Relaxed structures: P21/c Pt5Se4(001) on Fm-3m Au(110)

3 cells of Pt5Se4(001) on 8 of Au(110), with [1-10] along [001]; the film is strained by +2.4% and +1.7% in the plane and −2.1% along its normal. The learned potential PET-MAD placed the film on the substrate, for up to three pairs of terminations. DFT then relaxed up to 6 Å on each side of the interface, with the rest of the substrate held and the rest of the film rigid, and the same atoms of each slab alone.

The interface (64 Au, 45 Pt and 36 Se atoms), relaxed in r2SCAN+rVV10:
145
Lattice="0 8.2232 0 -11.6294 0 0 0 0 40.32" pbc="T T F"
Au -10.17 2.052 7.027
Au -7.262 2.052 7.027
Au -4.355 2.052 7.027
Au -1.448 2.052 7.027
Au -10.17 6.164 7.027
Au -7.262 6.164 7.027
Au -4.355 6.164 7.027
Au -1.448 6.164 7.027
Au -11.625 4.108 8.286
Au -8.717 4.108 8.286
Au -5.81 4.108 8.286
Au -2.903 4.108 8.286
Au -11.625 8.22 8.286
Au -8.717 8.22 8.286
Au -5.81 8.22 8.286
Au -2.903 8.22 8.286
Au -10.172 2.054 9.87
Au -7.264 2.054 9.87
Au -4.357 2.054 9.87
Au -1.45 2.054 9.87
Au -10.172 6.166 9.87
Au -7.264 6.166 9.87
Au -4.357 6.166 9.87
Au -1.45 6.166 9.87
Au -11.628 0.001 11.284
Au -8.72 0.001 11.284
Au -5.813 0.001 11.284
Au -2.906 0.001 11.284
Au -11.628 4.112 11.284
Au -8.72 4.112 11.284
Au -5.813 4.112 11.284
Au -2.906 4.112 11.284
Au -10.18 2.05 12.734
Au -7.273 2.071 12.736
Au -4.355 2.065 12.764
Au -1.466 2.051 12.766
Au -10.178 6.189 12.759
Au -7.278 6.151 12.756
Au -4.354 6.158 12.751
Au -1.463 6.182 12.753
Au -11.627 4.123 14.124
Au -5.836 8.221 14.132
Au -8.721 0.006 14.175
Au -2.928 0.012 14.214
Au -0.024 0.006 14.218
Au -8.746 4.115 14.2
Au -5.808 4.114 14.196
Au -2.899 4.109 14.229
Au -10.254 2.023 15.647
Au -1.531 2.046 15.744
Au -7.218 2.099 15.655
Au -4.311 2.078 15.741
Au -7.296 6.129 15.713
Au -10.18 6.216 15.731
Au -4.366 6.154 15.658
Au -1.469 6.196 15.675
Au -5.895 0.008 16.903
Au -8.767 0.091 16.943
Au -11.561 4.116 16.891
Au -8.703 4.025 16.997
Au -5.742 4.099 17.044
Au -0.132 0.027 17.094
Au -3.023 8.135 17.133
Au -2.823 4.216 17.151
Pt -8.706 2.013 19.196
Pt -0.998 4.68 19.248
Pt -4.792 7.566 19.229
Se -0.926 2.246 19.302
Se -4.872 5.129 19.291
Se -0.894 7.125 19.421
Se -8.669 7.778 19.4
Se -4.838 1.786 19.453
Se -8.751 4.47 19.524
Pt -10.654 1.99 20.932
Pt -2.948 4.75 20.949
Pt -6.741 1.976 21.003
Pt -2.866 1.952 20.959
Pt -10.675 4.676 21.035
Pt -6.766 4.707 20.986
Pt -10.619 7.405 20.988
Pt -6.729 7.515 20.973
Pt -2.817 7.455 20.97
Se -0.908 1.654 22.491
Se -8.711 2.235 22.493
Se -4.829 4.413 22.505
Se -1.009 4.976 22.491
Se -8.664 7.139 22.514
Se -4.773 7.737 22.472
Pt -4.797 1.972 22.809
Pt -8.688 4.689 22.829
Pt -0.916 7.429 22.821
Pt -8.686 0.579 24.479
Pt -0.933 3.32 24.479
Pt -4.81 6.061 24.479
Se -3.241 2.495 24.779
Se -7.118 5.236 24.779
Se -10.994 7.978 24.779
Se -6.395 1.409 24.858
Se -10.272 4.15 24.858
Se -2.519 6.891 24.858
Pt -0.295 1.5 26.312
Pt -9.359 2.405 26.338
Pt -4.172 4.241 26.312
Pt -1.606 5.146 26.338
Pt -8.048 6.982 26.312
Pt -5.483 7.887 26.338
Pt -2.927 0.573 26.356
Pt -6.804 3.314 26.356
Pt -10.68 6.055 26.356
Se -8.449 0.665 27.815
Se -0.696 3.406 27.815
Se -4.573 6.147 27.815
Se -3.851 2.321 27.892
Se -7.728 5.062 27.892
Se -11.604 7.803 27.892
Pt -6.162 1.5 28.194
Pt -10.038 4.241 28.194
Pt -2.285 6.982 28.194
Pt -10.041 0.122 29.836
Pt -2.288 2.863 29.836
Pt -6.165 5.604 29.836
Se -2.256 0.423 30.156
Se -9.993 2.573 30.157
Se -6.133 3.164 30.156
Se -2.24 5.314 30.157
Se -10.009 5.906 30.156
Se -6.117 8.055 30.157
Pt -8.131 0.107 31.635
Pt -0.378 2.849 31.635
Pt -4.254 5.59 31.635
Pt -4.138 0.071 31.673
Pt -0.331 0.125 31.706
Pt -8.015 2.812 31.673
Pt -4.207 2.866 31.706
Pt -8.084 5.607 31.706
Pt -0.262 5.554 31.673
Se -10.014 0.381 33.208
Se -2.261 3.122 33.208
Se -6.137 5.863 33.208
Pt -6.132 0.084 33.308
Se -6.148 2.509 33.327
Pt -10.008 2.825 33.308
Se -10.025 5.25 33.327
Pt -2.256 5.566 33.308
Se -2.272 7.991 33.327

The strained slab of P21/c Pt5Se4(001) alone (45 Pt and 36 Se atoms), relaxed in r2SCAN+rVV10:
81
Lattice="0 8.2232 0 -11.6294 0 0 0 0 28" pbc="T T F"
Pt -8.715 1.969 7.006
Se -0.93 2.285 6.962
Pt -0.962 4.71 7.006
Se -4.807 5.026 6.961
Pt -4.839 7.451 7.006
Se -8.684 7.768 6.962
Se -4.857 1.671 7.091
Se -8.733 4.412 7.091
Se -0.981 7.153 7.091
Pt -2.893 1.935 8.609
Pt -10.692 1.984 8.638
Pt -6.769 4.676 8.609
Pt -2.939 4.725 8.638
Pt -10.646 7.417 8.609
Pt -6.816 7.466 8.638
Pt -6.725 1.934 8.691
Pt -10.602 4.675 8.691
Pt -2.849 7.416 8.691
Se -0.955 1.651 10.154
Se -8.71 2.231 10.18
Se -4.831 4.392 10.154
Se -0.957 4.972 10.18
Se -8.708 7.133 10.154
Se -4.833 7.713 10.18
Pt -4.787 1.949 10.48
Pt -8.663 4.69 10.48
Pt -0.911 7.431 10.48
Pt -8.683 0.567 12.143
Pt -0.93 3.308 12.143
Pt -4.806 6.049 12.143
Se -3.238 2.483 12.444
Se -7.114 5.224 12.444
Se -10.991 7.965 12.444
Se -6.392 1.396 12.522
Se -10.268 4.137 12.522
Se -2.515 6.878 12.522
Pt -2.924 0.56 14.02
Pt -0.292 1.487 13.977
Pt -9.356 2.392 14.002
Pt -6.8 3.301 14.02
Pt -4.168 4.228 13.977
Pt -1.603 5.133 14.002
Pt -10.677 6.042 14.02
Pt -8.045 6.969 13.977
Pt -5.479 7.874 14.002
Se -8.446 0.652 15.48
Se -0.693 3.393 15.48
Se -4.569 6.135 15.48
Se -3.848 2.308 15.556
Se -7.724 5.049 15.556
Se -11.601 7.79 15.556
Pt -6.158 1.487 15.858
Pt -10.035 4.228 15.858
Pt -2.282 6.969 15.858
Pt -10.037 0.109 17.501
Pt -2.285 2.85 17.501
Pt -6.161 5.591 17.501
Se -2.253 0.411 17.82
Se -9.99 2.56 17.822
Se -6.129 3.152 17.82
Se -2.237 5.301 17.822
Se -10.006 5.893 17.82
Se -6.113 8.042 17.822
Pt -8.127 0.095 19.299
Pt -4.135 0.059 19.337
Pt -8.011 2.8 19.337
Pt -0.374 2.836 19.299
Pt -0.258 5.541 19.337
Pt -4.251 5.577 19.299
Pt -0.327 0.113 19.37
Pt -4.204 2.854 19.37
Pt -8.08 5.595 19.37
Se -10.01 0.368 20.872
Se -2.257 3.11 20.872
Se -6.134 5.851 20.872
Pt -6.129 0.071 20.972
Se -6.145 2.497 20.991
Pt -10.005 2.812 20.972
Se -10.021 5.238 20.991
Pt -2.252 5.553 20.972
Se -2.268 7.979 20.991
